Relaxed crystal structures

Ho5Si3C (P63/mcm), relaxed in r2SCAN:
{"group": "P6_3/mcm", "cell": {"a": 8.371, "c": 6.397}, "sites": [["Ho", "4d", "1/3", "2/3", 0], ["Ho", "6g", 0.2215, 0, 0.25], ["Si", "6g", 0.5893, 0, 0.25], ["C", "2b", 0, 0, 0]]}

Ho5CuBi3 (P63/mcm), relaxed in r2SCAN:
{"group": "P6_3/mcm", "cell": {"a": 9.209, "c": 6.365}, "sites": [["Ho", "4d", "1/3", "2/3", 0], ["Ho", "6g", 0.2515, 0, 0.25], ["Bi", "6g", 0.6129, 0, 0.25], ["Cu", "2b", 0, 0, 0]]}

Ho3MgBi5 (P63/mcm), relaxed in r2SCAN:
{"group": "P6_3/mcm", "cell": {"a": 9.503, "c": 6.388}, "sites": [["Bi", "4d", "1/3", "2/3", 0], ["Bi", "6g", 0.2714, 0, 0.25], ["Ho", "6g", 0.6175, 0, 0.25], ["Mg", "2b", 0, 0, 0]]}

La3MgBi5 (P63/mcm), relaxed in r2SCAN:
{"group": "P6_3/mcm", "cell": {"a": 9.849, "c": 6.595}, "sites": [["Bi", "4d", "1/3", "2/3", 0], ["Bi", "6g", 0.2643, 0, 0.25], ["La", "6g", 0.6203, 0, 0.25], ["Mg", "2b", 0, 0, 0]]}

Ho5Al4 (P63/mcm), relaxed in r2SCAN:
{"group": "P6_3/mcm", "cell": {"a": 8.928, "c": 6.376}, "sites": [["Ho", "4d", "1/3", "2/3", 0], ["Ho", "6g", 0.2875, 0, 0.25], ["Al", "6g", 0.6318, 0, 0.25], ["Al", "2b", 0, 0, 0]]}

Ho3Zr2Al4 (P63/mcm), relaxed in r2SCAN:
{"group": "P6_3/mcm", "cell": {"a": 8.773, "c": 6.088}, "sites": [["Zr", "4d", "1/3", "2/3", 0], ["Ho", "6g", 0.2957, 0, 0.25], ["Al", "6g", 0.6292, 0, 0.25], ["Al", "2b", 0, 0, 0]]}

Ho3Zr2Al4 (P63/mcm), relaxed in PBEsol:
{"group": "P6_3/mcm", "cell": {"a": 8.716, "c": 5.954}, "sites": [["Zr", "4d", "1/3", "2/3", 0], ["Ho", "6g", 0.2972, 0, 0.25], ["Al", "6g", 0.6323, 0, 0.25], ["Al", "2b", 0, 0, 0]]}

Ho3Sc2Al4 (P63/mcm), relaxed in r2SCAN:
{"group": "P6_3/mcm", "cell": {"a": 8.754, "c": 6.178}, "sites": [["Sc", "4d", "1/3", "2/3", 0], ["Ho", "6g", 0.2939, 0, 0.25], ["Al", "6g", 0.6313, 0, 0.25], ["Al", "2b", 0, 0, 0]]}

Ho5In3Al (P63/mcm), relaxed in PBEsol:
{"group": "P6_3/mcm", "cell": {"a": 9.065, "c": 6.423}, "sites": [["Ho", "4d", "1/3", "2/3", 0], ["Ho", "6g", 0.2818, 0, 0.25], ["In", "6g", 0.6267, 0, 0.25], ["Al", "2b", 0, 0, 0]]}
